Relaxed surfaces of CaRhIn2 (Cmcm)

Miller indices refer to the conventional cell with roughly a = 4.3 Å, b = 10.6 Å, c = 8.1 Å. A slab's termination, or an adsorbate's site, needn't be the most stable one. Unless it was free, the lattice is the bulk crystal's, which may come from another functional.

A (010) slab (6 Ca, 12 In and 6 Rh atoms), relaxed in r2SCAN:
24
Lattice="4.3574 0 0 0 7.8663 0 0 0 29.2514" pbc="T T F"
Ca 0 1.967 7.672
In 2.179 4.409 8.389
In 2.179 7.39 8.389
Rh 0 5.9 9.052
Rh 2.179 1.967 9.623
In 0 0.399 10.532
In 0 3.534 10.532
Ca 2.179 5.9 11.399
Ca 2.179 1.967 12.682
In 0 4.348 13.571
In 0 7.452 13.571
Rh 2.179 5.9 14.283
Rh 0 1.967 14.968
In 2.179 0.415 15.681
In 2.179 3.518 15.681
Ca 0 5.9 16.569
Ca 0 1.967 17.853
In 2.179 4.332 18.719
In 2.179 7.467 18.719
Rh 0 5.9 19.629
Rh 2.179 1.967 20.199
In 0 0.476 20.863
In 0 3.457 20.863
Ca 2.179 5.9 21.579

A (170) slab (16 Ca, 32 In and 16 Rh atoms), relaxed in r2SCAN:
64
Lattice="7.8663 0 0 0 16.1077 0 0 0 26.3912" pbc="T T F"
In 0.414 11.896 7.731
In 3.519 11.896 7.731
Ca 5.9 14.209 7.687
Rh 1.967 9.743 7.963
In 4.415 9.21 8.908
In 7.385 9.21 8.908
Rh 5.9 11.574 8.949
Ca 5.9 2.234 9.023
Rh 1.967 13.769 8.953
In 0.474 16.027 9.037
In 3.459 16.027 9.037
Ca 1.967 7.016 9.071
Rh 5.9 15.629 10.214
Ca 5.9 6.432 10.343
Rh 1.967 1.768 10.355
In 0.455 4.045 10.365
In 3.479 4.045 10.365
In 4.313 13.31 10.441
In 7.486 13.31 10.441
Ca 1.967 10.965 10.528
Rh 5.9 3.579 11.579
Rh 1.967 5.899 11.697
In 4.318 1.28 11.757
In 7.481 1.28 11.757
In 0.404 8.182 11.848
In 3.529 8.182 11.848
Ca 5.9 10.574 11.775
Ca 1.967 15.066 11.932
In 4.339 5.368 13.08
In 7.46 5.368 13.08
Rh 5.9 7.679 13.14
Ca 5.9 14.675 13.142
Ca 1.967 3.013 13.249
Rh 1.967 10.009 13.251
In 0.406 12.319 13.311
In 3.527 12.319 13.311
Ca 5.9 2.622 14.459
In 4.337 9.505 14.544
In 7.462 9.505 14.544
In 0.385 0.3 14.634
In 3.548 0.3 14.634
Ca 1.967 7.114 14.616
Rh 5.9 11.788 14.694
Rh 1.967 14.108 14.812
Ca 5.9 6.722 15.863
In 0.38 4.378 15.951
In 3.553 4.378 15.951
Ca 1.967 11.255 16.048
In 4.388 13.642 16.026
In 7.412 13.642 16.026
Rh 5.9 15.919 16.037
Rh 1.967 2.058 16.177
Ca 5.9 10.671 17.32
In 4.407 1.66 17.354
In 7.392 1.66 17.354
Rh 5.9 3.919 17.438
Rh 1.967 6.114 17.442
Ca 1.967 15.454 17.368
In 0.482 8.478 17.483
In 3.452 8.478 17.483
Rh 5.9 7.945 18.428
Ca 1.967 3.478 18.704
In 4.347 5.791 18.661
In 7.452 5.791 18.661

A (041) slab (10 Ca, 20 In and 10 Rh atoms), relaxed in r2SCAN:
40
Lattice="4.3574 0 0 2.1787 16.5644 0 0 0 26.5958" pbc="T T F"
In 4.358 0.118 7.621
Rh 4.357 2.77 8.185
In 2.179 4.341 8.196
Ca 4.358 6.82 8.509
Ca 4.358 11.215 8.513
In 2.179 13.748 8.463
Rh 4.358 15.374 8.631
In 2.179 1.504 9.26
In 2.179 9.135 9.863
Rh 2.179 11.852 10.438
In 4.357 13.612 10.781
Ca 4.358 3.66 10.852
In 2.179 6.205 10.93
Ca 2.179 16.101 10.866
Rh 4.358 7.923 11.072
In 4.357 10.625 11.698
In 2.178 1.694 12.434
Rh 2.179 4.404 13.007
In 4.358 6.127 13.181
Ca 2.179 8.646 13.281
Ca 2.179 12.785 13.314
In 4.357 15.303 13.415
Rh 4.357 0.462 13.588
In 4.358 3.172 14.162
In 4.358 10.805 14.898
Rh 4.357 13.507 15.524
Ca 2.179 1.206 15.744
Ca 2.179 5.329 15.73
In 2.178 15.225 15.666
In 4.357 7.818 15.815
Rh 2.179 9.578 16.158
In 2.178 12.296 16.733
In 4.357 3.362 17.335
Rh 4.357 6.056 17.965
In 2.179 7.682 18.133
Ca 4.357 10.215 18.083
Ca 4.357 14.611 18.087
In 4.357 0.525 18.4
Rh 2.179 2.096 18.411
In 2.179 4.748 18.975

A (112) slab (8 Ca, 16 In and 8 Rh atoms), relaxed in r2SCAN:
32
Lattice="5.6226 0 0 -2.2456 11.2438 0 0 0 24.8807" pbc="T T F"
In 2.289 2.615 7.579
Rh 0.959 0.312 7.916
Ca 4.173 5.454 7.985
In -1.455 8.874 8.039
In 1.408 7.336 8.249
Ca 1.403 10.799 8.335
Rh 1.218 4.719 8.853
In -0.397 2.416 8.973
Rh 2.639 8.752 10.367
In -1.451 11.052 10.47
Ca 2.431 2.724 10.925
In 2.549 6.057 10.871
In -0.27 4.627 11.149
Ca -0.244 7.95 11.151
Rh 5.111 1.911 11.708
In 1.381 10.82 11.773
In 2.553 8.323 13.107
Rh 1.068 5.988 13.172
In 0.827 3.272 13.732
Ca -1.445 11.194 13.729
In 3.631 1.842 14.01
Ca 3.749 5.175 13.955
In -0.238 8.091 14.411
Rh 1.295 10.391 14.514
In 0.954 5.483 15.908
Rh 4.961 3.181 16.027
Ca 2.531 8.344 16.545
In 4.772 0.564 16.632
In -0.233 10.269 16.842
Ca 2.007 2.445 16.896
Rh -0.402 7.587 16.964
In 3.891 5.284 17.302
